Relaxed structures: amorphous Zn58Sn24Mg18 oxide

A learned potential made each cell by melting and quenching, and DFT then relaxed it at 0 K.

A cell of the glass, with its volume free (Mg8O56Sn11Zn26), relaxed in r2SCAN+rVV10:
101
Lattice="10.8272 0 0 0 10.8272 0 0 0 10.8272" pbc="T T T"
O 6.642 4.693 0.078
O 1.297 7.702 0.132
O 0.874 0.109 0.34
O 3.803 1.921 0.487
O 9.063 9.875 0.512
Zn 8.017 6.122 0.626
O 4.016 7.395 0.609
Zn 7.4 3.033 0.734
O 6.717 7.532 0.696
Zn 9.922 1.069 0.846
O 9.502 3.265 0.756
O 3.444 4.815 0.876
Zn 0.031 9.061 0.853
Zn 5.288 5.831 0.983
Sn 2.578 0.479 1.256
Sn 2.341 6.479 1.332
Mg 7.442 9.189 1.386
O 5.9 10.541 1.529
Mg 4.465 9.022 1.702
O 1.162 5.014 2.127
Sn 10.128 4.452 2.234
Zn 2.748 3.669 2.265
O 8.694 5.745 2.446
O 6.871 2.457 2.517
O 2.749 9.732 2.451
O 9.813 0.831 2.742
O 0.081 8.444 2.705
O 2.002 1.862 2.757
O 5.673 5.611 2.888
Sn 6.624 0.621 3.23
O 2.814 7.029 3.255
O 7.734 9.723 3.286
O 5.139 8.56 3.485
Mg 5.922 3.812 3.552
Zn 9.723 9.741 3.634
O 3.981 3.676 3.738
O 4.651 0.611 3.824
O 10.308 3.42 3.865
Sn 1.706 8.729 3.89
Sn 0.301 1.55 4.092
Zn 7.872 5.792 4.185
Sn 4.754 6.766 4.187
O 0.692 10.403 4.5
Sn 3.54 2.028 4.66
Zn 8.544 2.68 4.747
O 7.259 4.051 4.937
Zn 4.733 9.805 4.936
Zn 7.445 8.653 4.997
O 7.159 1.148 5.095
O 6.633 6.91 5.166
O 1.808 1.768 5.538
O 1.093 7.628 5.518
O 2.946 9.445 5.521
O 9.272 5.619 5.584
O 9.196 9.25 5.571
O 9.853 1.566 5.658
Mg 8.581 0.181 6.105
O 4.076 6.604 6.08
Sn 0.24 5.99 6.189
O 4.561 2.274 6.285
O 6.069 9.378 6.253
Zn 1.569 10.774 6.263
O 1.625 4.676 6.629
Zn 8.168 4.521 6.739
Zn 2.731 8.066 6.865
Mg 6.315 1.826 6.954
Zn 5.776 7.345 6.986
Zn 10.303 8.873 7.172
Zn 3.211 5.461 7.594
O 7.801 0.704 7.78
O 10.438 6.931 7.8
O 0.945 10.01 7.842
O 7.054 3.444 7.853
Zn 5.519 10.044 7.946
Zn 3.676 2.298 7.958
Zn 0.865 3.48 7.991
O 9.777 3.855 8.051
O 6.822 6.472 8.428
O 2.347 7.056 8.429
O 4.651 8.358 8.431
Zn 8.598 2.383 8.548
O 5.004 0.978 8.563
O 8.886 8.934 8.553
O 4.129 4.182 8.709
Mg 8.704 7.021 8.72
O 1.977 2.146 8.836
Zn 6.04 4.645 8.994
Zn 0.831 0.574 9.171
Mg 0.685 6.565 9.43
Sn 8.337 10.551 9.513
O 9.794 1.18 9.639
O 1.172 4.663 9.786
Zn 6.024 7.834 9.754
Zn 3.174 8.317 9.783
O 6.47 9.818 9.809
Zn 10.077 4.305 9.969
Mg 2.848 3.66 10.159
O 9.53 6.161 10.287
Sn 5.328 0.622 10.542
O 7.187 1.472 10.459
O 3.727 10.098 10.805

A cell of the glass, with its volume free (Mg8O56Sn11Zn26), relaxed in r2SCAN+rVV10:
101
Lattice="10.6351 0 0 0 10.6351 0 0 0 10.6351" pbc="T T T"
O 5.22 3.376 0.023
O 5.725 0.373 0.38
Zn 1.63 1.868 0.534
O 8.634 0.95 0.682
Sn 6.463 4.842 0.737
Zn 9.833 4.797 0.669
O 7.624 8.859 0.747
Mg 4.389 7.293 0.836
O 10 6.642 0.852
Sn 1.296 7.142 1.027
O 10.19 3.038 1.278
Zn 3.254 4.483 1.279
Zn 5.532 2.099 1.74
O 10.398 9.229 1.665
O 4.814 5.535 1.833
Zn 6.049 9.773 1.927
Zn 9.94 0.539 2.048
O 7.586 6.251 2.041
Sn 8.811 7.945 2.047
O 2.533 8.239 2.104
O 1.357 0.858 2.155
O 6.912 3.496 2.238
O 1.746 5.499 2.339
O 5.238 8.15 2.501
Zn 8.681 2.846 2.571
O 3.724 3.038 2.641
Mg 1.434 9.66 2.739
O 6.143 0.699 3.104
Zn 2.602 1.751 3.349
Zn 5.808 6.44 3.306
Zn 0.482 5.02 3.617
O 8.217 9.267 3.557
O 9.226 1.274 3.686
Mg 8.377 5.527 3.671
O 9.731 7.017 3.687
Zn 3.659 7.86 3.66
O 9.536 4.063 3.893
Mg 3.285 4.482 4.013
Sn 7.508 0.473 4.534
O 0.659 9.64 4.529
O 4.041 6.191 4.629
O 6.818 5.567 4.743
O 3.423 9.248 4.94
Zn 0.176 0.904 4.997
Sn 9.547 8.606 5.008
O 2.183 1.459 5.139
Zn 6.063 3.782 5.26
O 1.545 4.734 5.293
O 7.368 2.379 5.548
O 4.174 3.612 5.593
Zn 9.127 3.344 5.688
O 8.967 10.399 5.939
O 7.97 7.975 6.064
O 6.316 10.541 6.102
Zn 4.92 9.213 6.232
Zn 1.491 3.051 6.274
O 0.221 7.795 6.32
Sn 1.943 9.038 6.256
Mg 3.793 1.581 6.436
O 10.398 2.155 6.46
Zn 0.539 5.867 6.49
O 9.094 5.1 6.554
Sn 4.163 5.631 6.607
Sn 7.343 6.213 6.684
O 5.47 7.335 6.913
O 2.801 7.33 7.102
O 6.041 4.761 7.158
Mg 7.667 9.5 7.291
Zn 6.848 1.875 7.374
O 0.88 10.179 7.438
O 3.603 10.24 7.477
Zn 9.832 0.573 7.622
O 2.517 2.393 7.754
O 5.124 1.715 8.13
O 3.448 4.855 8.307
O 0.519 6.173 8.404
Zn 10.21 7.888 8.376
Mg 1.888 0.726 8.54
O 8.27 6.751 8.483
O 8.286 1.491 8.582
Zn 9.329 5.111 8.579
Zn 5.259 7.587 8.786
O 6.361 9.444 8.77
O 9.117 9.466 8.805
Zn 2.47 7.6 8.987
Sn 3.904 3.002 9.184
O 10.512 3.837 9.337
Mg 1.645 4.845 9.277
Sn 4.658 10.472 9.346
O 0.334 1.046 9.793
Zn 7.54 7.655 9.939
O 4.022 8.594 9.904
O 3.198 1.057 9.983
O 1.018 8.4 10.007
Sn 9.351 2.382 10.093
Zn 7.548 10.52 10.124
O 8.135 4.234 10.321
O 5.933 6.526 10.268
Zn 10.423 9.859 10.299
O 2.391 3.503 10.503
O 2.661 6.258 10.515

A cell of the glass, with its volume free (Mg8O54Sn10Zn26), relaxed in r2SCAN+rVV10:
98
Lattice="10.546 0 0 0 10.546 0 0 0 10.546" pbc="T T T"
O 4.313 1.708 0.045
O 6.67 4.224 0.146
O 1.519 0.143 0.155
Zn 2.895 7.432 0.267
Zn 1.433 2.117 0.392
Sn 8.298 3.02 0.474
O 3.45 5.662 0.737
Zn 0.063 7.869 0.747
O 6.821 8.789 0.888
O 10.023 2.038 1.015
Zn 5.091 4.887 0.958
Zn 10.011 0.084 1.06
Zn 7.112 0.166 1.075
O 0.485 4.833 1.263
Zn 4.899 9.072 1.28
O 9.02 6.947 1.648
O 1.729 7.997 1.821
Zn 2.11 9.894 1.903
O 2.432 2.546 1.959
Sn 4.357 1.899 2.14
O 6.308 1.501 2.189
O 3.91 10.426 2.212
O 8.38 3.657 2.385
O 8.553 10.469 2.399
Zn 9.572 5.261 2.54
Sn 7.291 7.637 2.523
O 4.869 3.905 2.637
Zn 1.915 4.37 2.554
O 0.679 0.193 2.896
Zn 9.938 2.54 3.004
O 5.296 8.004 2.995
Zn 6.698 4.064 3.425
O 7.21 5.975 3.696
Zn 1.87 7.426 3.733
Mg 7.285 1.091 3.815
Mg 1.85 1.508 3.909
O 0.919 3.186 3.995
Sn 9.742 9.913 4.007
O 2.341 5.541 4.098
O 8.156 8.526 4.066
O 3.742 1.947 4.19
O 9.171 1.388 4.413
O 9.939 5.247 4.41
Zn 3.924 4.045 4.525
O 0.256 8.239 4.538
Zn 9.221 6.935 4.603
O 6.55 2.656 4.774
Sn 4.874 8.804 4.818
O 2.889 8.91 4.778
O 6.165 10.313 4.872
Zn 5.012 1.222 5.43
Sn 0.982 4.581 5.499
O 1.099 0.708 5.61
O 5.281 4.842 5.677
Mg 6.843 6.106 5.711
O 9.249 9.967 6.077
O 5.861 7.725 6.183
Zn 7.511 9.015 6.344
Sn 9.695 1.461 6.367
O 2.727 3.968 6.4
O 8.554 7.238 6.435
Zn 10.254 8.188 6.54
Sn 2.348 10.019 6.547
Sn 6.371 3.292 6.703
O 10.4 3.328 6.732
O 0.558 6.05 6.867
O 4.282 9.624 6.886
O 7.783 1.846 7.065
O 7.571 4.839 7.072
O 4.858 1.977 7.157
Zn 4.093 5.239 7.192
Mg 9.255 5.651 7.483
O 1.14 8.838 7.647
Mg 3.037 2.559 7.786
O 3.595 6.929 7.858
O 2.359 0.712 8.146
Mg 1.709 6.999 8.064
Sn 5.093 8.256 8.224
O 6.983 9.392 8.284
O 9.941 1.018 8.362
O 5.325 4.153 8.401
Zn 7.859 0.574 8.509
Zn 0.06 2.896 8.661
Zn 6.949 5.394 8.99
Mg 0.54 10.156 9.061
O 8.774 6.516 9.186
O 1.85 3.255 9.348
O 6.114 7.066 9.399
O 9.249 3.923 9.535
Zn 5.582 2.686 9.627
Mg 7.861 8.162 9.715
Zn 3.336 0.241 9.79
O 1.2 6.724 9.899
O 4.004 8.917 10.004
O 7.301 1.488 10.14
Zn 9.937 5.618 10.343
O 9.679 9.239 10.25
Zn 1.981 4.874 10.351

A cell of the glass, with its volume free (Mg8O56Sn11Zn26), relaxed in r2SCAN+rVV10:
101
Lattice="10.6291 0 0 0 10.6291 0 0 0 10.6291" pbc="T T T"
Zn 1.395 0.191 0.112
Zn 8.086 4.036 0.082
Sn 8.6 9.391 0.122
O 9.148 0.758 0.269
Zn 4.759 2.025 0.331
O 1.864 6.483 0.348
O 9.626 5.364 0.362
O 4.669 7.724 0.667
Zn 10.553 2.256 0.795
Zn 0.836 8.103 0.849
Mg 5.006 9.647 0.942
O 6.696 5.118 0.973
O 7 10.232 1.237
Zn 6.409 7.055 1.435
O 1.075 3.861 1.461
O 4.024 4.992 1.5
O 8.883 3.042 1.57
O 9.825 8.958 1.654
O 0.891 0.83 1.769
O 6.229 2.282 1.794
Sn 7.984 1.282 1.918
O 3.616 2.223 1.883
Mg 3.258 6.776 1.958
Mg 9.964 4.589 2.215
Zn 5.784 4.212 2.411
O 1.91 8.192 2.614
O 4.126 10.268 2.583
Sn 2.79 3.916 2.65
Zn 2.418 1.097 2.91
O 7.076 7.97 2.982
Zn 5.123 1.198 3.08
Mg 8.967 7.962 3.056
Zn 0.077 10.186 3.074
O 9.704 6.211 3.262
O 4.468 7.359 3.546
O 9.087 0.874 3.614
O 2.19 5.588 3.567
Sn 3.219 9.028 3.924
O 9.828 3.651 4.022
O 4.704 4.247 3.984
Mg 0.887 7.105 4.132
O 2.231 2.726 4.195
O 10.238 8.754 4.289
O 1.964 10.583 4.416
O 6.24 1.505 4.587
Sn 6.147 7.797 4.711
Zn 3.703 5.883 4.903
Sn 9.099 5.297 4.967
O 7.285 6.047 5.099
Sn 9.401 2.158 5.285
Zn 5.493 3.085 5.256
O 4.782 9.412 5.331
Zn 1.367 4.063 5.356
O 2.457 7.793 5.417
O 0.252 5.767 5.622
Zn 9.494 9.722 5.697
Zn 2.173 1.267 5.83
O 7.444 8.982 5.833
Zn 6.497 0.099 5.91
O 5.038 6.85 6.202
O 0.527 2.414 6.332
O 8.583 3.805 6.33
O 8.831 0.748 6.549
O 2.71 5.032 6.531
O 5.589 3.957 6.94
Zn 6.529 5.657 6.903
Sn 3.777 8.385 6.906
O 10.286 8.57 7.108
Mg 1.199 6.319 7.159
O 2.642 10.086 7.339
O 3.078 2.228 7.365
O 5.754 0.937 7.495
Zn 8.32 8.419 7.56
Sn 3.81 4.163 7.981
Zn 9.43 4.037 8.099
O 7.722 6.608 8.098
O 2.319 7.549 8.145
Zn 6.428 2.603 8.187
Zn 3.881 0.692 8.28
Zn 1.305 2.329 8.318
O 5.096 8.687 8.399
Sn 1.01 9.187 8.445
O 10.569 5.584 8.507
O 0.537 0.5 8.938
Mg 9.165 1.146 8.855
O 4.601 5.908 8.939
O 8.033 9.975 8.854
Zn 6.146 10.27 8.912
O 8.057 2.947 9.057
Zn 6.122 7.245 9.191
O 2.362 3.947 9.311
O 5.019 3.215 9.475
O 10.587 3.018 9.567
Mg 9.136 6.649 9.575
O 10.178 8.352 9.773
Zn 3.322 7.407 9.866
O 4.669 0.312 10.085
Sn 0.87 4.87 10.245
O 2.119 9.191 10.226
Zn 5.033 4.898 10.521
O 7.558 7.66 10.544

A cell of the glass, with its volume free (Mg8O56Sn11Zn26), relaxed in r2SCAN+rVV10:
101
Lattice="10.8419 0 0 0 10.8419 0 0 0 10.8419" pbc="T T T"
O 7.807 1.573 0.417
O 6.741 4.345 0.39
O 9.704 5.528 0.433
Zn 4.817 5.161 0.508
O 1.592 9.894 0.509
Zn 7.812 5.843 0.694
O 4.812 0.327 1.021
Zn 4.05 2.079 0.966
O 9.939 8.414 0.991
O 6.872 7.261 1.486
O 10.395 0.393 1.62
Sn 0.677 2.132 1.661
O 4.53 3.639 1.75
O 4.45 8.758 1.744
Sn 3.094 10.297 1.728
O 1.272 4.029 1.848
O 7.748 10.124 1.801
O 3.889 6.117 1.971
O 2.465 1.361 2.127
Zn 6.528 3.596 2.149
Sn 8.519 1.178 2.246
Zn 10.351 4.789 2.249
Zn 0.304 9.438 2.183
O 9.752 2.842 2.327
Zn 8.38 8.323 2.283
Zn 5.902 10.153 2.345
Zn 2.946 4.519 2.61
Zn 5.635 6.531 2.885
Mg 3.215 7.643 2.971
O 2.104 9.286 3.139
O 6.997 2.128 3.186
O 6.539 4.969 3.653
O 9.835 5.761 3.743
O 10.327 8.807 3.807
O 8.746 0.423 4.217
O 5.735 10.495 4.225
O 1.951 6.659 4.254
Zn 8.049 5.942 4.407
O 4.578 7.318 4.443
O 7.657 8.058 4.354
O 3.323 4.037 4.555
Mg 5.365 3.777 4.779
Zn 1.086 8.312 4.785
Mg 6.981 1.206 4.885
O 0.38 2.997 5.012
Zn 5.836 8.68 5.034
Sn 9.02 9.428 5.141
Zn 10.837 5.036 5.173
Zn 9.875 1.688 5.356
Sn 3.332 5.992 5.527
Zn 4.477 0.315 5.581
O 2.661 1.025 5.787
O 5.428 2.07 5.75
Sn 2.147 3.036 5.957
O 5.076 5.141 6.17
O 8.746 5.279 6.218
O 10.402 10.768 6.218
O 2.128 9.032 6.303
O 8.235 2.053 6.383
O 1.557 5.026 6.438
O 9.934 8.112 6.471
O 5.114 9.553 6.687
O 7.944 9.908 6.859
Sn 1.402 10.768 6.916
Zn 8.068 3.769 7.239
O 3.457 6.671 7.513
Sn 8.876 6.8 7.516
Zn 3.644 8.644 7.53
Zn 5.224 2.564 7.622
O 3.352 3.2 7.615
O 6.857 7.117 7.605
O 0.952 1.885 7.69
Zn 7.695 0.785 7.779
Mg 9.744 9.604 7.95
Sn 5.376 5.802 8.031
Zn 6.527 9.067 8.002
O 6.382 4.085 8.312
Mg 1.615 5.913 8.314
O 10.337 5.922 8.571
Zn 10.078 1.822 8.722
O 0.803 10.034 8.695
O 6.215 1.378 8.823
O 8.971 3.324 8.973
O 9.034 8.122 9.107
O 9.225 0.175 9.232
Sn 2.16 2.625 9.192
O 3.943 9.275 9.371
O 1.48 4.396 9.558
Mg 4.974 0.117 9.793
Zn 10.382 4.32 9.797
O 1.42 7.215 9.838
Zn 2.151 8.945 9.756
O 5.027 6.379 9.898
O 6.433 9.502 9.868
O 3.589 1.599 9.966
Zn 7.211 2.899 9.965
Sn 10.368 7.227 10.321
O 0.613 1.9 10.432
Mg 0.043 10.777 10.487
Zn 7.787 10.579 10.611
Mg 5.288 8.161 10.804

A cell of the glass, with its volume free (Mg8O56Sn11Zn26), relaxed in r2SCAN+rVV10:
101
Lattice="10.655 0 0 0 10.655 0 0 0 10.655" pbc="T T T"
O 2.551 8.254 0.092
Zn 8.513 4.76 0.227
O 4.735 5.548 0.271
O 4.174 2.311 0.612
Zn 10.331 0.464 0.776
Zn 8.912 8.591 0.763
O 6.37 0.526 0.904
Mg 3.483 4.13 0.958
O 5.383 8.281 0.983
Zn 3.573 7.018 1.135
Zn 0.385 3.458 1.184
Sn 6.381 6.524 1.19
Zn 0.666 6.338 1.255
O 1.557 0.447 1.375
O 9.97 5.032 1.569
Zn 1.926 9.237 1.619
O 9.625 2.12 1.731
O 7.252 4.798 1.847
O 8.972 10.179 1.866
O 2.358 5.543 1.955
O 8.062 7.404 1.962
Zn 5.037 1.4 2.079
Mg 7.814 1.063 2.232
O 0.35 8.069 2.213
O 4.131 3.766 2.91
O 3.017 8.075 2.893
O 1.387 2.895 2.987
Zn 8.83 5.27 3.104
Zn 2.112 0.929 3.164
O 6.47 2.306 3.198
Zn 5.942 4.427 3.225
O 5.636 6.5 3.184
Zn 10.009 9.41 3.304
O 3.936 0.781 3.562
Sn 10.239 2.123 3.672
Zn 1.306 7.27 3.713
Sn 2.512 4.522 3.791
Zn 7.585 7.881 3.763
O 0.496 0.201 4.029
O 8.545 1.036 4.32
O 8.965 3.66 4.253
Sn 4.394 7.66 4.287
Zn 4.546 2.474 4.471
O 0.905 5.421 4.479
O 6.085 8.84 4.621
O 8.448 6.29 4.759
O 9.048 8.959 4.99
Sn 7.363 2.522 5.08
O 3.505 6.026 5.123
Zn 4.51 10.538 5.225
O 6.132 4.193 5.256
O 3.131 3.4 5.473
O 0.84 7.84 5.531
O 0.144 2.242 5.582
O 3.575 8.925 5.59
Mg 9.767 0.226 5.706
O 5.785 1.378 5.764
Zn 10.083 4.03 5.949
Zn 6.871 5.826 6.06
Zn 7.242 9.366 6.06
Mg 1.741 6.179 6.232
Sn 9.626 7.28 6.185
Mg 1.949 2.122 6.304
Zn 1.769 9.412 6.297
O 3.218 0.644 6.744
O 8.325 3.137 6.837
Mg 4.234 4.55 6.773
O 7.677 7.516 6.894
O 10.559 5.547 7.009
O 8.169 0.003 7.109
O 0.289 10.449 7.223
Zn 4.796 1.688 7.433
O 5.515 5.916 7.594
O 1.091 2.885 7.883
O 2.65 5.444 7.857
O 2.454 8.307 7.885
O 10.091 8.047 8.048
Zn 3.943 7.004 8.212
O 4.813 3.333 8.319
Mg 3.641 9.959 8.294
Zn 0.937 1.114 8.54
Sn 9.282 9.837 8.534
Zn 6.841 7.389 8.611
Sn 8.675 2.663 8.694
O 5.127 8.488 8.782
Sn 1.068 4.59 8.894
O 5.192 0.439 9.023
Mg 5.818 4.777 9.269
Sn 1.14 8.18 9.349
O 2.216 0.069 9.408
O 9.613 1.056 9.423
O 9.801 4.044 9.529
O 7.76 9.067 9.725
O 7.173 3.234 9.831
O 0.767 6.301 9.944
Zn 5.584 2.112 9.983
O 7.257 6.105 10.017
O 10.401 9.334 10.261
Sn 5.903 9.678 10.299
O 1.81 3.524 10.544
Zn 2.607 1.45 10.641
